Relaxed structures: R-3m RbHoO2(0001) on Fd-3m Si(111)

4 cells of RbHoO2(0001) on 3 of Si(111), with [11-20] along [1-21]; the film is strained by −3.5% and −3.5% in the plane and +1.8% along its normal. The learned potential PET-MAD placed the film on the substrate, for up to three pairs of terminations. DFT then relaxed up to 6 Å on each side of the interface, with the rest of the substrate held and the rest of the film rigid, and the same atoms of each slab alone.

The interface (3 H, 12 Ho, 24 O, 12 Rb and 48 Si atoms), relaxed in r2SCAN+rVV10:
99
Lattice="0 6.6516 0 -5.7604 -3.3258 0 0 0 60.48" pbc="T T F"
H -3.829 0.006 6.863
H -5.749 3.332 6.863
H -1.909 3.332 6.863
Si -3.832 0.004 8.356
Si -5.752 3.33 8.356
Si -1.911 3.33 8.356
Si -5.753 1.111 9.113
Si -1.913 1.111 9.113
Si -3.833 4.437 9.113
Si -5.751 1.112 11.462
Si -1.911 1.112 11.462
Si -3.831 4.438 11.462
Si -5.751 -1.106 12.241
Si -3.831 2.22 12.241
Si -1.911 5.546 12.241
Si -1.92 -1.109 14.588
Si -3.84 2.217 14.588
Si 0 2.217 14.588
Si -3.84 0 15.372
Si 0 0 15.372
Si -1.92 3.326 15.372
Si -3.84 0 17.723
Si 0 0 17.723
Si -1.92 3.326 17.723
Si -3.84 -2.217 18.507
Si -1.92 1.109 18.507
Si 0 4.434 18.507
Si -3.84 -2.217 20.859
Si -1.92 1.109 20.859
Si 0 4.434 20.859
Si -1.92 -1.109 21.643
Si -3.84 2.217 21.643
Si 0 2.217 21.643
Si -1.92 -1.109 23.994
Si -3.84 2.217 23.994
Si 0 2.217 23.994
Si -3.84 0 24.778
Si 0 0 24.778
Si -1.92 3.326 24.778
Si -3.841 0.003 27.142
Si -1.928 3.331 27.143
Si -0.005 6.645 27.144
Si -3.847 -2.215 27.929
Si -1.924 1.111 27.926
Si -0.004 4.432 27.933
Si -3.963 -2.144 30.319
Si -5.759 0.983 30.324
Si -1.808 1.192 30.317
Si -1.922 -1.096 30.649
Si -3.844 2.228 30.716
Si -0.002 2.224 31.457
Rb -2.661 0.562 34.1
Rb -2.607 3.883 34.096
O -1.608 5.554 36.043
O -4.367 0.567 36.148
O -1.611 2.228 36.052
O -4.361 3.889 36.141
Ho -0.572 0.566 37.135
Ho -0.574 3.891 37.144
Ho -3.465 -1.097 37.292
Ho -3.465 2.229 37.296
O -5.418 -1.098 38.397
O -5.42 2.23 38.4
O -2.465 0.565 38.454
O -2.467 3.893 38.457
Rb -4.42 0.566 40.518
Rb -1.54 2.229 40.518
Rb -4.42 3.892 40.518
Rb -1.54 5.554 40.518
O -3.46 -1.096 42.63
O -0.58 0.567 42.63
O -3.46 2.23 42.63
O -0.58 3.893 42.63
Ho -5.38 -1.097 43.812
Ho -2.5 0.566 43.812
Ho -5.38 2.229 43.812
Ho -2.5 3.892 43.812
O -4.42 0.566 44.995
O -1.54 2.229 44.995
O -4.42 3.892 44.995
O -1.54 5.555 44.995
Rb -3.46 -1.097 47.106
Rb -0.58 0.566 47.106
Rb -3.46 2.229 47.106
Rb -0.58 3.892 47.106
O -5.348 -1.098 49.214
O -2.534 0.566 49.167
O -5.348 2.228 49.214
O -2.534 3.891 49.167
Ho -1.533 2.228 50.338
Ho -1.533 5.553 50.338
Ho -4.431 0.565 50.48
Ho -4.431 3.891 50.48
O -0.632 0.566 51.526
O -0.632 3.891 51.526
O -3.4 -1.098 51.617
O -3.4 2.228 51.617
Rb -2.383 0.565 53.483
Rb -2.383 3.891 53.483

The strained slab of R-3m RbHoO2(0001) alone (12 Ho, 24 O and 12 Rb atoms), relaxed in r2SCAN+rVV10:
48
Lattice="0 6.6516 0 -5.7604 -3.3258 0 0 0 33.6" pbc="T T F"
Rb -2.635 0.575 7.216
Rb -2.635 3.901 7.216
O -1.609 2.24 8.998
O -1.609 5.566 8.998
O -4.365 0.577 9.104
O -4.365 3.903 9.104
Ho -0.566 0.577 10.14
Ho -0.566 3.903 10.14
Ho -3.468 -1.086 10.297
Ho -3.468 2.24 10.297
O -5.42 -1.086 11.371
O -2.463 0.577 11.424
O -5.42 2.24 11.371
O -2.463 3.903 11.424
Rb -4.419 0.576 13.506
Rb -1.539 2.239 13.506
Rb -4.419 3.902 13.506
Rb -1.539 5.565 13.506
O -3.459 -1.086 15.619
O -0.579 0.577 15.619
O -3.459 2.24 15.619
O -0.579 3.903 15.619
Ho -5.379 -1.086 16.801
Ho -2.499 0.577 16.801
Ho -5.379 2.24 16.801
Ho -2.499 3.902 16.801
O -4.42 0.577 17.983
O -1.539 2.24 17.983
O -4.42 3.903 17.983
O -1.539 5.566 17.983
Rb -3.459 -1.087 20.095
Rb -0.579 0.576 20.095
Rb -3.459 2.239 20.095
Rb -0.579 3.902 20.095
O -5.347 -1.087 22.203
O -2.533 0.576 22.156
O -5.347 2.239 22.203
O -2.533 3.902 22.156
Ho -1.532 2.238 23.326
Ho -1.532 5.564 23.326
Ho -4.43 0.576 23.469
Ho -4.43 3.901 23.469
O -0.631 0.576 24.515
O -0.631 3.902 24.515
O -3.399 -1.087 24.606
O -3.399 2.239 24.606
Rb -2.382 0.576 26.471
Rb -2.382 3.901 26.471
